Relaxed structures from a DFT study of these cases:
- Pt in place of one Rh atom in the top plane of the Rh(111) surface
- Pt in place of one Rh atom 2.2 Å below the Rh(111) surface
- Pt in place of one Rh atom 4.3 Å below the Rh(111) surface

They can include metastable forms, forms that only their symmetry keeps from distorting, and reference structures, such as a clean host or a free molecule. Many lattices were held, and may come from another functional. Learned potentials proposed many of the starting structures, and made any amorphous part.

A slab (1 Pt and 53 Rh atoms), relaxed in rev-vdW-DF2 with the first 18 atoms held:
54
Lattice="8.0755 0 0 -4.0377 6.9936 0 0 0 24.5" pbc="T T F"
Rh 1.346 0.777 5.5
Rh 4.038 0.777 5.5
Rh 6.73 0.777 5.5
Rh 0 3.108 5.5
Rh 2.692 3.108 5.5
Rh 5.384 3.108 5.5
Rh -1.346 5.439 5.5
Rh 1.346 5.439 5.5
Rh 4.038 5.439 5.5
Rh 0 0 7.698
Rh 2.692 0 7.698
Rh 5.384 0 7.698
Rh -1.346 2.331 7.698
Rh 1.346 2.331 7.698
Rh 4.038 2.331 7.698
Rh -2.692 4.662 7.698
Rh 0 4.662 7.698
Rh 2.692 4.662 7.698
Rh 0 1.554 9.877
Rh 2.692 1.554 9.877
Rh 5.384 1.554 9.887
Rh -1.346 3.884 9.877
Rh 1.346 3.885 9.878
Rh 4.038 3.884 9.877
Rh -2.692 6.216 9.877
Rh 0.001 6.216 9.877
Rh 2.691 6.216 9.877
Rh 1.346 0.778 12.084
Rh 4.036 0.776 12.091
Rh 6.731 0.776 12.091
Rh -0.001 3.108 12.086
Rh 2.693 3.108 12.086
Rh 5.384 3.11 12.091
Rh -1.345 5.439 12.084
Rh 1.346 5.44 12.086
Rh 4.037 5.439 12.084
Rh 2.694 0.002 14.26
Rh 5.384 -0.001 14.275
Rh 8.074 0.002 14.26
Rh -1.345 2.332 14.275
Rh 1.346 2.332 14.269
Rh 4.037 2.332 14.275
Rh 0.001 4.663 14.269
Rh 2.692 4.663 14.269
Rh 5.384 4.66 14.26
Rh -0.009 1.57 16.431
Rh 2.7 1.571 16.431
Rh 5.383 1.554 16.424
Rh -1.336 3.87 16.431
Rh 1.345 3.886 16.426
Rh 4.027 3.87 16.431
Rh 0.018 6.215 16.431
Rh 2.673 6.215 16.431
Pt -2.692 6.217 16.499

A slab (1 Pt and 53 Rh atoms), relaxed in rev-vdW-DF2 with the first 18 atoms held:
54
Lattice="8.0755 0 0 -4.0377 6.9936 0 0 0 24.5" pbc="T T F"
Rh 1.346 0.777 5.5
Rh 4.038 0.777 5.5
Rh 6.73 0.777 5.5
Rh 0 3.108 5.5
Rh 2.692 3.108 5.5
Rh 5.384 3.108 5.5
Rh -1.346 5.439 5.5
Rh 1.346 5.439 5.5
Rh 4.038 5.439 5.5
Rh 0 0 7.698
Rh 2.692 0 7.698
Rh 5.384 0 7.698
Rh -1.346 2.331 7.698
Rh 1.346 2.331 7.698
Rh 4.038 2.331 7.698
Rh -2.692 4.662 7.698
Rh 0 4.662 7.698
Rh 2.692 4.662 7.698
Rh 0 1.554 9.877
Rh 2.691 1.554 9.876
Rh 5.384 1.554 9.876
Rh -1.348 3.884 9.878
Rh 1.348 3.884 9.878
Rh 4.038 3.886 9.876
Rh -2.692 6.217 9.877
Rh 0 6.218 9.878
Rh 2.692 6.217 9.877
Rh 1.345 0.776 12.09
Rh 4.038 0.765 12.076
Rh 6.731 0.776 12.09
Rh 0 3.108 12.088
Rh 2.682 3.114 12.076
Rh 5.394 3.114 12.077
Rh -1.346 5.44 12.088
Rh 1.346 5.44 12.088
Rh 4.038 5.441 12.09
Rh 0 0 14.281
Rh -1.329 2.331 14.28
Rh 1.33 2.331 14.28
Pt 4.038 2.331 14.274
Rh -2.684 4.677 14.28
Rh 0 4.663 14.274
Rh 2.685 4.677 14.28
Rh -1.354 6.98 14.28
Rh 1.355 6.98 14.281
Rh 0 1.555 16.444
Rh -1.344 3.886 16.437
Rh 1.345 3.887 16.437
Rh -2.691 6.216 16.444
Rh 0 6.214 16.437
Rh 2.691 6.216 16.444
Rh 2.679 1.547 16.457
Rh 5.396 1.548 16.457
Rh 4.037 3.9 16.457

A slab (1 Pt and 53 Rh atoms), relaxed in rev-vdW-DF2 with the first 18 atoms held:
54
Lattice="8.0755 0 0 -4.0377 6.9936 0 0 0 24.5" pbc="T T F"
Rh 1.346 0.777 5.5
Rh 4.038 0.777 5.5
Rh 6.73 0.777 5.5
Rh 0 3.108 5.5
Rh 2.692 3.108 5.5
Rh 5.384 3.108 5.5
Rh -1.346 5.439 5.5
Rh 1.346 5.439 5.5
Rh 4.038 5.439 5.5
Rh 0 0 7.698
Rh 2.692 0 7.698
Rh 5.384 0 7.698
Rh -1.346 2.331 7.698
Rh 1.346 2.331 7.698
Rh 4.038 2.331 7.698
Rh -2.692 4.662 7.698
Rh 0 4.662 7.698
Rh 2.692 4.662 7.698
Rh 0 1.554 9.877
Rh 2.692 1.555 9.878
Rh 5.384 1.554 9.877
Rh -1.346 3.877 9.867
Rh 1.347 3.885 9.878
Rh 4.037 3.885 9.878
Rh -2.699 6.221 9.867
Rh 0.007 6.221 9.867
Rh 2.692 6.216 9.877
Rh 1.337 0.793 12.093
Rh 4.047 0.793 12.093
Rh 6.73 0.777 12.092
Rh 0.009 3.092 12.093
Rh 2.692 3.108 12.096
Rh 5.375 3.092 12.093
Pt -1.346 5.439 12.088
Rh 1.364 5.439 12.093
Rh 4.02 5.439 12.093
Rh -0.001 0.001 14.282
Rh 2.692 0.008 14.297
Rh 5.385 0.001 14.282
Rh -1.345 2.33 14.282
Rh 1.347 2.332 14.285
Rh 4.038 2.332 14.284
Rh 0.007 4.659 14.297
Rh 2.692 4.662 14.284
Rh 5.377 4.659 14.297
Rh -0.001 1.554 16.44
Rh 2.692 1.554 16.442
Rh 5.384 1.554 16.44
Rh -1.346 3.883 16.444
Rh 1.346 3.886 16.442
Rh 4.037 3.886 16.442
Rh -2.693 6.218 16.444
Rh 0.002 6.218 16.444
Rh 2.692 6.217 16.44
